Relaxed structures: I4/mmm Ba2ZnN2(101) on F-43m GaAs(111)A

4 cells of Ba2ZnN2(101) on 8 of GaAs(111)A, with [010] along [10-1]; the film is strained by +2.0% and −3.6% in the plane and +0.4% along its normal. The learned potential PET-MAD placed the film on the substrate, for up to three pairs of terminations. DFT then relaxed up to 6 Å on each side of the interface, with the rest of the substrate held and the rest of the film rigid, and the same atoms of each slab alone.

The interface (56 As, 48 Ba, 56 Ga, 48 N and 24 Zn atoms), relaxed in r2SCAN+rVV10:
232
Lattice="7.9899 0 0 0 13.8389 0 0 0 60.48" pbc="T T F"
Ga 7.988 0.003 7.524
Ga 3.993 6.923 7.524
As 3.997 2.301 8.389
As 0.002 9.221 8.389
As 7.989 2.205 8.814
As 2.09 5.814 8.809
As 5.909 5.815 8.803
As 3.994 9.125 8.814
As 1.914 12.734 8.803
As 6.084 12.733 8.809
Ga 3.997 0.145 9.471
Ga 2.13 3.381 9.466
Ga 5.86 3.386 9.471
Ga 0.002 7.064 9.471
Ga 1.865 10.306 9.471
Ga 6.125 10.3 9.466
Ga 0.009 -0.001 10.032
Ga 4.004 6.918 10.032
As 1.994 3.462 11.996
As 5.996 3.461 11.999
As 0.001 6.913 11.998
As 2.001 10.381 11.999
As 5.989 10.381 11.996
As 3.996 13.832 11.998
As -0.001 -0.001 12.335
As 3.994 6.918 12.335
Ga 1.998 1.153 12.888
Ga 5.992 1.153 12.888
Ga 0 4.613 12.888
Ga 3.995 4.613 12.888
Ga 1.998 8.073 12.888
Ga 5.992 8.073 12.888
Ga 0 11.532 12.888
Ga 3.995 11.532 12.888
As 1.998 1.153 15.334
As 5.992 1.153 15.334
As 0 4.613 15.334
As 3.995 4.613 15.334
As 1.998 8.073 15.334
As 5.992 8.073 15.334
As 0 11.532 15.334
As 3.995 11.532 15.334
Ga 0 2.307 16.15
Ga 3.995 2.307 16.15
Ga 1.998 5.766 16.15
Ga 5.992 5.766 16.15
Ga 0 9.226 16.15
Ga 3.995 9.226 16.15
Ga 1.998 12.686 16.15
Ga 5.992 12.686 16.15
As 0 2.307 18.596
As 3.995 2.307 18.596
As 1.998 5.766 18.596
As 5.992 5.766 18.596
As 0 9.226 18.596
As 3.995 9.226 18.596
As 1.998 12.686 18.596
As 5.992 12.686 18.596
Ga 0 0 19.412
Ga 3.995 0 19.412
Ga 1.998 3.46 19.412
Ga 5.992 3.46 19.412
Ga 0 6.919 19.412
Ga 3.995 6.919 19.412
Ga 1.998 10.379 19.412
Ga 5.992 10.379 19.412
As 0 0 21.858
As 3.995 0 21.858
As 1.998 3.46 21.858
As 5.992 3.46 21.858
As 0 6.919 21.858
As 3.995 6.919 21.858
As 1.998 10.379 21.858
As 5.992 10.379 21.858
Ga 1.998 1.153 22.673
Ga 5.992 1.153 22.673
Ga 0 4.613 22.673
Ga 3.995 4.613 22.673
Ga 1.998 8.073 22.673
Ga 5.992 8.073 22.673
Ga 0 11.532 22.673
Ga 3.995 11.532 22.673
As 2.065 1.17 25.128
As 6.113 1.163 25.141
As 0.05 4.622 25.118
As 3.993 4.58 25.099
As 1.92 8.09 25.127
As 5.863 8.082 25.138
As 3.939 11.542 25.116
As 7.983 11.502 25.096
Ga 5.99 5.729 25.85
Ga 5.986 12.649 25.849
Ga 7.865 9.215 25.949
Ga 0.127 2.349 26.039
Ga 4.109 2.293 25.955
Ga 2.056 5.788 25.962
Ga 3.859 9.27 26.034
Ga 1.932 12.705 25.958
Ga 7.936 6.723 28.201
Ga 4.033 13.637 28.211
As 5.807 5.662 28.304
As 6.165 12.578 28.304
As 4.298 2.314 28.418
As 2.286 5.954 28.432
As 7.66 9.236 28.408
As 3.583 9.254 28.445
As 1.69 12.868 28.425
As 0.383 2.328 28.453
Ga 2.262 3.663 29.34
Ga 1.698 10.578 29.337
Ga 6.506 3.582 29.366
Ga 5.445 10.504 29.367
Ba 6.92 0.618 30.632
Ba 4.997 7.532 30.625
Ba 2.762 0.844 30.867
Ba 1.159 7.762 30.872
N 6.645 3.441 31.315
N 2.562 3.481 31.29
N 1.384 10.398 31.284
N 5.291 10.364 31.313
Zn 6.94 5.172 31.845
Zn 4.982 12.093 31.843
Zn 2.875 5.171 31.884
Zn 1.058 12.086 31.879
N 3.095 6.864 32.545
N 7.081 6.891 32.464
N 0.831 13.776 32.544
N 4.834 13.811 32.461
Ba 0.796 2.616 33.235
Ba 4.86 2.594 33.172
Ba 3.137 9.536 33.234
Ba 7.059 9.512 33.176
Ba 1.001 6.493 34.55
Ba 5.009 6.481 34.518
Ba 2.926 13.412 34.548
Ba 6.909 13.4 34.518
N 2.879 2.161 35.251
N 6.871 2.159 35.26
N 1.051 9.081 35.251
N 5.051 9.078 35.261
Zn 2.962 3.875 35.854
Zn 6.957 3.875 35.854
Zn 0.965 10.794 35.854
Zn 4.96 10.794 35.854
N 2.963 5.618 36.4
N 6.957 5.618 36.4
N 0.965 12.538 36.4
N 4.96 12.538 36.4
Ba 0.965 1.271 37.221
Ba 4.96 1.271 37.221
Ba 2.963 8.191 37.221
Ba 6.958 8.191 37.221
Ba 0.965 5.186 38.449
Ba 4.96 5.186 38.449
Ba 2.963 12.105 38.449
Ba 6.958 12.105 38.449
N 2.963 0.838 39.271
N 6.958 0.838 39.271
N 0.966 7.758 39.271
N 4.96 7.758 39.271
Zn 2.962 2.582 39.816
Zn 6.957 2.582 39.816
Zn 0.965 9.501 39.816
Zn 4.96 9.501 39.816
N 2.963 4.325 40.361
N 6.957 4.325 40.361
N 0.965 11.245 40.361
N 4.96 11.245 40.361
Ba 2.963 6.898 41.182
Ba 6.958 6.898 41.182
Ba 0.965 13.817 41.182
Ba 4.96 13.817 41.182
Ba 0.965 3.893 42.411
Ba 4.96 3.893 42.411
Ba 2.963 10.812 42.411
Ba 6.958 10.812 42.411
N 0.966 6.465 43.232
N 4.96 6.465 43.232
N 2.963 13.384 43.232
N 6.958 13.384 43.232
Zn 2.962 1.289 43.777
Zn 6.957 1.289 43.777
Zn 0.965 8.208 43.777
Zn 4.96 8.208 43.777
N 2.963 3.032 44.323
N 6.957 3.032 44.323
N 0.965 9.952 44.323
N 4.96 9.952 44.323
Ba 2.963 5.605 45.144
Ba 6.958 5.605 45.144
Ba 0.965 12.524 45.144
Ba 4.96 12.524 45.144
Ba 0.965 2.6 46.373
Ba 4.96 2.6 46.373
Ba 2.963 9.519 46.373
Ba 6.958 9.519 46.373
N 0.966 5.172 47.194
N 4.96 5.172 47.194
N 2.963 12.091 47.194
N 6.958 12.091 47.194
Zn 0.965 6.915 47.739
Zn 4.96 6.915 47.739
Zn 2.962 13.835 47.739
Zn 6.957 13.835 47.739
N 2.958 1.771 48.179
N 6.953 1.771 48.179
N 0.961 8.69 48.179
N 4.955 8.69 48.179
Ba 2.962 4.197 49.13
Ba 6.957 4.197 49.13
Ba 0.965 11.117 49.13
Ba 4.96 11.117 49.13
Ba 0.965 1.072 50.255
Ba 4.96 1.072 50.255
Ba 2.963 7.991 50.255
Ba 6.958 7.991 50.255
N 0.964 3.577 51.491
N 4.959 3.577 51.491
N 2.962 10.497 51.491
N 6.957 10.497 51.491
N 2.964 0.294 51.812
N 6.959 0.294 51.812
Zn 0.965 5.411 51.798
Zn 4.96 5.411 51.798
N 0.967 7.214 51.812
N 4.962 7.214 51.812
Zn 2.963 12.331 51.798
Zn 6.958 12.331 51.798
Ba 2.963 2.578 52.964
Ba 6.958 2.578 52.964
Ba 0.965 9.498 52.964
Ba 4.96 9.498 52.964

The strained slab of I4/mmm Ba2ZnN2(101) alone (48 Ba, 48 N and 24 Zn atoms), relaxed in r2SCAN+rVV10:
120
Lattice="7.9899 0 0 0 13.8389 0 0 0 35.84" pbc="T T F"
Ba 2.959 1.232 6.767
Ba 6.954 1.234 6.767
Ba 0.96 8.152 6.767
Ba 4.955 8.153 6.768
N 2.959 3.548 7.863
N 6.954 3.548 7.864
Zn 2.958 5.351 7.906
Zn 6.952 5.352 7.907
N 0.962 10.467 7.863
N 4.957 10.468 7.864
Zn 0.961 12.271 7.906
Zn 4.957 12.271 7.907
N 0.961 0.274 8.236
N 4.956 0.274 8.238
N 2.956 7.193 8.237
N 6.951 7.193 8.239
Ba 0.962 2.769 9.456
Ba 4.956 2.77 9.456
Ba 2.958 9.689 9.456
Ba 6.954 9.69 9.456
Ba 0.964 6.553 10.579
Ba 4.959 6.554 10.579
Ba 2.96 13.473 10.58
Ba 6.954 13.474 10.579
N 2.959 2.096 11.521
N 6.954 2.096 11.522
N 0.962 9.016 11.521
N 4.957 9.016 11.522
Zn 2.959 3.864 11.977
Zn 6.954 3.864 11.977
Zn 0.962 10.784 11.977
Zn 4.957 10.784 11.977
N 2.959 5.608 12.523
N 6.954 5.608 12.523
N 0.962 12.527 12.523
N 4.957 12.527 12.523
Ba 0.962 1.261 13.344
Ba 4.957 1.261 13.344
Ba 2.96 8.18 13.344
Ba 6.954 8.18 13.344
Ba 0.962 5.175 14.573
Ba 4.957 5.175 14.573
Ba 2.959 12.095 14.573
Ba 6.954 12.095 14.573
N 2.96 0.828 15.394
N 6.955 0.828 15.394
N 0.962 7.747 15.394
N 4.957 7.747 15.394
Zn 2.959 2.571 15.939
Zn 6.954 2.571 15.939
Zn 0.962 9.491 15.939
Zn 4.957 9.491 15.939
N 2.959 4.315 16.485
N 6.954 4.315 16.485
N 0.962 11.234 16.485
N 4.957 11.234 16.485
Ba 2.96 6.887 17.306
Ba 6.954 6.887 17.306
Ba 0.962 13.807 17.306
Ba 4.957 13.807 17.306
Ba 0.962 3.882 18.534
Ba 4.957 3.882 18.534
Ba 2.959 10.802 18.534
Ba 6.954 10.802 18.534
N 0.962 6.454 19.355
N 4.957 6.454 19.355
N 2.96 13.374 19.355
N 6.955 13.374 19.355
Zn 2.959 1.278 19.901
Zn 6.954 1.278 19.901
Zn 0.962 8.198 19.901
Zn 4.957 8.198 19.901
N 2.959 3.022 20.446
N 6.954 3.022 20.446
N 0.962 9.941 20.446
N 4.957 9.941 20.446
Ba 2.96 5.594 21.267
Ba 6.954 5.594 21.267
Ba 0.962 12.514 21.267
Ba 4.957 12.514 21.267
Ba 0.962 2.589 22.496
Ba 4.957 2.589 22.496
Ba 2.959 9.509 22.496
Ba 6.954 9.509 22.496
N 0.962 5.161 23.317
N 4.957 5.161 23.317
N 2.96 12.081 23.317
N 6.955 12.081 23.317
Zn 0.962 6.905 23.862
Zn 4.957 6.905 23.862
Zn 2.959 13.824 23.862
Zn 6.954 13.824 23.862
N 2.955 1.76 24.303
N 6.95 1.76 24.303
N 0.957 8.68 24.303
N 4.952 8.68 24.303
Ba 2.959 4.187 25.253
Ba 6.954 4.187 25.253
Ba 0.962 11.106 25.253
Ba 4.957 11.106 25.253
Ba 0.962 1.061 26.378
Ba 4.957 1.061 26.378
Ba 2.959 7.981 26.378
Ba 6.954 7.981 26.378
N 0.961 3.567 27.615
N 4.956 3.567 27.615
N 2.959 10.486 27.615
N 6.954 10.486 27.615
N 2.961 0.284 27.936
N 6.956 0.284 27.936
Zn 0.962 5.401 27.921
Zn 4.957 5.401 27.921
N 0.963 7.203 27.936
N 4.958 7.203 27.936
Zn 2.96 12.32 27.921
Zn 6.955 12.32 27.921
Ba 2.96 2.568 29.087
Ba 6.955 2.568 29.087
Ba 0.962 9.487 29.087
Ba 4.957 9.487 29.087

The interface (56 As, 48 Ba, 56 Ga, 48 N and 24 Zn atoms), relaxed in r2SCAN+rVV10:
232
Lattice="7.9899 0 0 0 13.8389 0 0 0 60.48" pbc="T T F"
As 4.051 2.331 7.449
As 5.997 5.704 7.446
As 0.056 9.25 7.449
As 2.002 12.624 7.446
As 7.944 2.33 7.451
As 3.949 9.249 7.451
Ga 0.418 0.232 8.548
Ga 3.59 0.231 8.545
Ga 2.004 2.982 8.545
Ga 5.997 3.459 8.526
Ga 4.413 7.151 8.548
Ga 7.585 7.151 8.545
Ga 5.999 9.901 8.545
Ga 2.002 10.379 8.526
As 2 3.481 10.954
As 5.994 3.458 10.98
As 0.018 6.909 10.958
As 3.98 6.908 10.957
As 1.999 10.378 10.98
As 5.995 10.4 10.954
As 4.013 13.829 10.958
As 7.974 13.827 10.957
Ga 1.998 1.155 11.782
Ga 5.993 1.17 11.778
Ga 4.011 4.605 11.779
Ga 7.975 4.605 11.778
Ga 1.998 8.089 11.778
Ga 5.993 8.075 11.782
Ga 0.016 11.524 11.779
Ga 3.98 11.525 11.778
As 1.998 1.153 14.236
As 5.992 1.153 14.236
As 0 4.613 14.236
As 3.995 4.613 14.236
As 1.998 8.073 14.236
As 5.992 8.073 14.236
As 0 11.532 14.236
As 3.995 11.532 14.236
Ga 0 2.307 15.051
Ga 3.995 2.307 15.051
Ga 1.998 5.766 15.051
Ga 5.992 5.766 15.051
Ga 0 9.226 15.051
Ga 3.995 9.226 15.051
Ga 1.998 12.686 15.051
Ga 5.992 12.686 15.051
As 0 2.307 17.498
As 3.995 2.307 17.498
As 1.998 5.766 17.498
As 5.992 5.766 17.498
As 0 9.226 17.498
As 3.995 9.226 17.498
As 1.998 12.686 17.498
As 5.992 12.686 17.498
Ga 0 0 18.313
Ga 3.995 0 18.313
Ga 1.998 3.46 18.313
Ga 5.992 3.46 18.313
Ga 0 6.919 18.313
Ga 3.995 6.919 18.313
Ga 1.998 10.379 18.313
Ga 5.992 10.379 18.313
As 0 0 20.76
As 3.995 0 20.76
As 1.998 3.46 20.76
As 5.992 3.46 20.76
As 0 6.919 20.76
As 3.995 6.919 20.76
As 1.998 10.379 20.76
As 5.992 10.379 20.76
Ga 1.998 1.153 21.575
Ga 5.992 1.153 21.575
Ga 0 4.613 21.575
Ga 3.995 4.613 21.575
Ga 1.998 8.073 21.575
Ga 5.992 8.073 21.575
Ga 0 11.532 21.575
Ga 3.995 11.532 21.575
As 1.998 1.153 24.021
As 5.992 1.153 24.021
As 0 4.613 24.021
As 3.995 4.613 24.021
As 1.998 8.073 24.021
As 5.992 8.073 24.021
As 0 11.532 24.021
As 3.995 11.532 24.021
Ga 0.008 2.31 24.822
Ga 4.004 2.305 24.813
Ga 1.994 5.765 24.84
Ga 3.987 9.229 24.821
Ga 7.98 9.225 24.813
Ga 2 12.684 24.841
Ga 5.981 5.761 24.901
Ga 6.004 12.68 24.899
As 4.22 2.331 27.248
As 0.213 2.403 27.224
As 3.766 9.323 27.221
As 7.752 9.251 27.246
As 1.998 5.633 27.316
As 1.988 12.553 27.317
As 5.883 5.637 27.455
Ga 7.933 6.908 27.487
As 6.094 12.555 27.451
Ga 4.043 13.825 27.486
Ga 0.136 0.149 28.044
Ga 3.848 7.069 28.042
Ga 6.26 3.142 28.536
Ga 2.272 3.218 28.453
Ga 1.708 10.137 28.453
Ga 5.708 10.06 28.533
As 0.599 1.09 30.492
Ba 0.716 4.976 30.536
As 3.37 8.011 30.487
Ba 3.247 11.898 30.541
Ba 4.647 4.917 30.656
Ba 7.306 11.836 30.658
N 2.253 0.533 31.302
N 1.714 7.451 31.288
N 7.178 0.619 31.716
Zn 2.703 2.318 31.707
N 4.775 7.539 31.717
Zn 1.261 9.234 31.7
Zn 6.81 2.504 31.792
Zn 5.141 9.423 31.795
N 6.761 4.26 32.433
N 5.19 11.18 32.433
N 2.845 3.983 32.468
N 1.117 10.897 32.465
Ba 6.858 6.696 33.292
Ba 5.089 13.617 33.291
Ba 2.915 6.436 33.477
Ba 1.041 13.351 33.48
Ba 0.871 3.506 34.465
Ba 4.926 3.54 34.505
Ba 3.085 10.426 34.467
Ba 7.02 10.459 34.506
N 5.027 6.101 35.336
N 6.919 13.02 35.336
N 0.931 6.092 35.365
N 3.025 13.011 35.365
Zn 2.977 0.915 35.898
Zn 6.972 0.915 35.898
Zn 0.98 7.835 35.898
Zn 4.974 7.835 35.898
N 2.977 2.659 36.444
N 6.972 2.659 36.444
N 0.98 9.578 36.444
N 4.974 9.578 36.444
Ba 2.977 5.231 37.265
Ba 6.972 5.231 37.265
Ba 0.98 12.151 37.265
Ba 4.975 12.151 37.265
Ba 0.98 2.226 38.494
Ba 4.975 2.226 38.494
Ba 2.977 9.146 38.494
Ba 6.972 9.146 38.494
N 0.98 4.798 39.315
N 4.975 4.798 39.315
N 2.978 11.718 39.315
N 6.972 11.718 39.315
Zn 0.98 6.542 39.86
Zn 4.974 6.542 39.86
Zn 2.977 13.461 39.86
Zn 6.972 13.461 39.86
N 2.977 1.366 40.406
N 6.972 1.366 40.406
N 0.98 8.285 40.406
N 4.974 8.285 40.406
Ba 2.977 3.938 41.227
Ba 6.972 3.938 41.227
Ba 0.98 10.858 41.227
Ba 4.975 10.858 41.227
Ba 0.98 0.933 42.455
Ba 4.975 0.933 42.455
Ba 2.977 7.852 42.455
Ba 6.972 7.852 42.455
N 0.98 3.505 43.276
N 4.975 3.505 43.276
N 2.978 10.425 43.276
N 6.972 10.425 43.276
Zn 0.98 5.249 43.822
Zn 4.974 5.249 43.822
Zn 2.977 12.168 43.822
Zn 6.972 12.168 43.822
N 2.977 0.073 44.367
N 6.972 0.073 44.367
N 0.98 6.992 44.367
N 4.974 6.992 44.367
Ba 2.977 2.645 45.188
Ba 6.972 2.645 45.188
Ba 0.98 9.565 45.188
Ba 4.975 9.565 45.188
Ba 2.977 6.56 46.417
Ba 6.972 6.56 46.417
Ba 0.98 13.479 46.417
Ba 4.975 13.479 46.417
N 0.98 2.212 47.238
N 4.975 2.212 47.238
N 2.978 9.132 47.238
N 6.972 9.132 47.238
Zn 0.98 3.956 47.783
Zn 4.974 3.956 47.783
Zn 2.977 10.875 47.783
Zn 6.972 10.875 47.783
N 0.975 5.731 48.224
N 4.97 5.731 48.224
N 2.973 12.65 48.224
N 6.967 12.65 48.224
Ba 2.977 1.238 49.174
Ba 6.972 1.238 49.174
Ba 0.979 8.157 49.174
Ba 4.974 8.157 49.174
Ba 2.977 5.032 50.299
Ba 6.972 5.032 50.299
Ba 0.98 11.951 50.299
Ba 4.975 11.951 50.299
N 0.979 0.618 51.536
N 4.974 0.618 51.536
N 2.976 7.537 51.536
N 6.971 7.537 51.536
Zn 0.98 2.452 51.842
Zn 4.975 2.452 51.842
Zn 2.977 9.371 51.842
Zn 6.972 9.371 51.842
N 0.981 4.254 51.857
N 4.976 4.254 51.857
N 2.979 11.174 51.857
N 6.974 11.174 51.857
Ba 0.98 6.538 53.008
Ba 4.975 6.538 53.008
Ba 2.977 13.458 53.008
Ba 6.972 13.458 53.008
